Relaxed structures: R-3m RbTbSe2(0001) on Fm-3m SrO(100)

6 cells of RbTbSe2(0001) on 7 of SrO(100), with [1-210] along [01-3]; the film is strained by +4.5% and −3.9% in the plane and −0.3% along its normal. The learned potential PET-MAD placed the film on the substrate, for up to three pairs of terminations. DFT then relaxed up to 6 Å on each side of the interface, with the rest of the substrate held and the rest of the film rigid, and the same atoms of each slab alone.

The interface (49 O, 18 Rb, 36 Se, 49 Sr and 18 Tb atoms), relaxed in r2SCAN+rVV10:
170
Lattice="3.6408 7.2816 0 -10.9224 3.6408 0 0 0 56" pbc="T T F"
Sr 0 0 7.441
Sr -7.282 3.641 7.441
Sr -3.641 3.641 7.441
Sr 0 3.641 7.441
Sr -7.282 7.282 7.441
Sr -3.641 7.282 7.441
Sr 0 7.282 7.441
O -1.821 1.816 7.512
O -9.103 5.457 7.512
O -5.462 5.457 7.512
O -1.821 5.457 7.512
O 1.819 5.457 7.512
O -5.462 9.098 7.512
O -1.822 9.098 7.512
O -0.001 0.001 9.992
Sr -5.461 1.822 9.991
Sr -1.82 1.822 9.991
O -7.283 3.642 9.992
O -3.642 3.642 9.992
O -0.001 3.642 9.992
Sr -9.102 5.463 9.991
Sr -5.461 5.463 9.991
Sr -1.82 5.463 9.991
Sr 1.821 5.463 9.991
O -7.283 7.283 9.992
O -3.642 7.283 9.992
O -0.001 7.283 9.992
Sr -5.461 9.104 9.991
Sr 0 0 12.572
O -5.461 1.82 12.572
O -1.82 1.82 12.572
Sr -7.282 3.641 12.572
Sr -3.641 3.641 12.572
Sr 0 3.641 12.572
O -9.102 5.461 12.572
O -5.461 5.461 12.572
O -1.82 5.461 12.572
O 1.82 5.461 12.572
Sr -7.282 7.282 12.572
Sr -3.641 7.282 12.572
Sr 0 7.282 12.572
O -5.461 9.102 12.572
O 0 0 15.147
Sr -5.461 1.82 15.147
Sr -1.82 1.82 15.147
O -7.282 3.641 15.147
O -3.641 3.641 15.147
O 0 3.641 15.147
Sr -9.102 5.461 15.147
Sr -5.461 5.461 15.147
Sr -1.82 5.461 15.147
Sr 1.82 5.461 15.147
O -7.282 7.282 15.147
O -3.641 7.282 15.147
O 0 7.282 15.147
Sr -5.461 9.102 15.147
Sr 0 0 17.721
O -5.461 1.82 17.721
O -1.82 1.82 17.721
Sr -7.282 3.641 17.721
Sr -3.641 3.641 17.721
Sr 0 3.641 17.721
O -9.102 5.461 17.721
O -5.461 5.461 17.721
O -1.82 5.461 17.721
O 1.82 5.461 17.721
Sr -7.282 7.282 17.721
Sr -3.641 7.282 17.721
Sr 0 7.282 17.721
O -5.461 9.102 17.721
Sr -1.821 1.81 20.297
O -7.28 3.642 20.333
O -3.633 3.634 20.298
O -0.008 3.642 20.33
Sr -9.093 5.46 20.284
Sr -5.472 5.457 20.295
Sr -1.808 5.465 20.297
Sr 1.808 5.458 20.285
O -7.276 7.277 20.326
O -3.647 7.28 20.305
O 0.001 7.278 20.331
Sr -5.453 9.102 20.297
Sr -1.823 9.096 20.273
O -7.279 10.918 20.296
O -9.121 5.451 22.743
O 1.838 5.47 22.745
O -1.82 9.099 22.718
Sr -7.268 10.911 22.748
O -1.813 1.815 22.826
Sr -3.656 3.592 22.752
O -1.853 5.448 22.802
O -5.428 5.469 22.798
Sr -7.326 7.239 22.848
Sr -3.625 7.31 22.784
O -5.464 9.1 22.82
Sr -7.251 3.655 22.93
Sr 0.025 3.676 22.864
Sr -0.021 7.265 22.935
Rb -1.138 1.585 25.674
Rb -3.521 5.266 25.656
Rb -5.918 8.899 25.683
Se -5.709 3.97 27.612
Se -8.129 7.61 27.614
Se 0.349 7.602 27.611
Se -9.889 4.017 27.688
Se -1.396 4.011 27.677
Se -3.811 7.652 27.687
Tb -7.716 2.788 29.241
Tb -3.519 2.759 29.172
Tb 0.777 2.786 29.232
Tb -5.944 6.401 29.174
Tb -1.65 6.42 29.243
Tb 2.557 6.398 29.175
Se -1.318 1.551 30.745
Se -3.745 5.188 30.749
Se -7.977 5.203 30.783
Se 0.519 5.201 30.782
Se -6.169 8.832 30.751
Se -1.909 8.841 30.783
Rb -10.096 3.978 33.14
Rb -5.848 3.978 33.14
Rb -1.6 3.978 33.14
Rb -8.275 7.619 33.14
Rb -4.028 7.619 33.14
Rb 0.22 7.619 33.14
Se -7.859 2.767 35.518
Se -3.611 2.767 35.518
Se 0.636 2.767 35.518
Se -6.039 6.408 35.518
Se -1.791 6.408 35.518
Se 2.457 6.408 35.518
Tb -1.398 1.551 37.08
Tb -8.073 5.192 37.08
Tb -3.825 5.192 37.08
Tb 0.423 5.192 37.08
Tb -6.252 8.832 37.08
Tb -2.005 8.832 37.08
Se -10.107 3.975 38.641
Se -5.859 3.975 38.641
Se -1.611 3.975 38.641
Se -8.286 7.616 38.641
Se -4.039 7.616 38.641
Se 0.209 7.616 38.641
Rb -7.871 2.764 41.017
Rb -3.623 2.764 41.017
Rb 0.624 2.764 41.017
Rb -6.05 6.405 41.017
Rb -1.803 6.405 41.017
Rb 2.445 6.405 41.017
Se -1.386 1.553 43.395
Se -8.061 5.194 43.395
Se -3.814 5.194 43.395
Se 0.434 5.194 43.395
Se -6.241 8.835 43.395
Se -1.993 8.835 43.395
Tb -5.887 3.965 44.948
Tb -8.314 7.606 44.948
Tb 0.181 7.606 44.948
Tb -10.106 3.987 44.958
Tb -1.61 3.987 44.958
Tb -4.038 7.628 44.958
Se -3.689 2.75 46.5
Se -7.915 2.772 46.501
Se 0.58 2.772 46.501
Se -6.116 6.39 46.5
Se -1.847 6.413 46.501
Se 2.379 6.39 46.5
Rb -1.527 1.545 48.6
Rb -3.954 5.186 48.6
Rb -6.381 8.826 48.6

The strained slab of R-3m RbTbSe2(0001) alone (18 Rb, 36 Se and 18 Tb atoms), relaxed in r2SCAN+rVV10:
72
Lattice="3.6408 7.2816 0 -10.9224 3.6408 0 0 0 38.4" pbc="T T F"
Rb -1.139 1.55 7.731
Rb -3.567 5.187 7.731
Rb -5.995 8.83 7.731
Se -9.906 3.988 9.764
Se -5.692 3.962 9.756
Se -1.41 3.989 9.764
Se -8.12 7.603 9.756
Se -3.838 7.629 9.763
Se 0.376 7.603 9.756
Tb -3.511 2.747 11.31
Tb -7.721 2.77 11.334
Tb 0.775 2.77 11.335
Tb -5.938 6.387 11.309
Tb -1.652 6.411 11.334
Tb 2.557 6.388 11.31
Se -1.303 1.544 12.872
Se -7.986 5.181 12.886
Se -3.73 5.185 12.872
Se 0.509 5.182 12.886
Se -6.157 8.825 12.872
Se -1.919 8.822 12.886
Rb -10.083 3.965 15.255
Rb -5.835 3.965 15.255
Rb -1.587 3.965 15.255
Rb -8.262 7.606 15.255
Rb -4.015 7.606 15.255
Rb 0.233 7.606 15.255
Se -7.846 2.754 17.633
Se -3.598 2.754 17.633
Se 0.649 2.754 17.633
Se -6.026 6.395 17.633
Se -1.778 6.395 17.633
Se 2.469 6.395 17.633
Tb -1.385 1.538 19.195
Tb -8.06 5.179 19.195
Tb -3.812 5.179 19.195
Tb 0.435 5.179 19.195
Tb -6.239 8.82 19.195
Tb -1.992 8.82 19.195
Se -10.094 3.962 20.756
Se -5.846 3.962 20.756
Se -1.599 3.962 20.756
Se -8.273 7.603 20.756
Se -4.026 7.603 20.756
Se 0.222 7.603 20.756
Rb -7.858 2.752 23.133
Rb -3.61 2.752 23.133
Rb 0.637 2.752 23.133
Rb -6.037 6.393 23.133
Rb -1.79 6.393 23.133
Rb 2.458 6.393 23.133
Se -1.374 1.541 25.511
Se -8.048 5.181 25.511
Se -3.801 5.181 25.511
Se 0.447 5.181 25.511
Se -6.228 8.822 25.511
Se -1.98 8.822 25.511
Tb -10.093 3.974 27.073
Tb -5.874 3.952 27.064
Tb -1.598 3.974 27.073
Tb -8.301 7.593 27.064
Tb -4.025 7.615 27.073
Tb 0.194 7.593 27.064
Se -3.676 2.737 28.615
Se -7.902 2.759 28.616
Se 0.593 2.759 28.616
Se -6.103 6.378 28.615
Se -1.835 6.4 28.616
Se 2.392 6.378 28.615
Rb -1.514 1.532 30.716
Rb -3.941 5.173 30.716
Rb -6.369 8.814 30.716
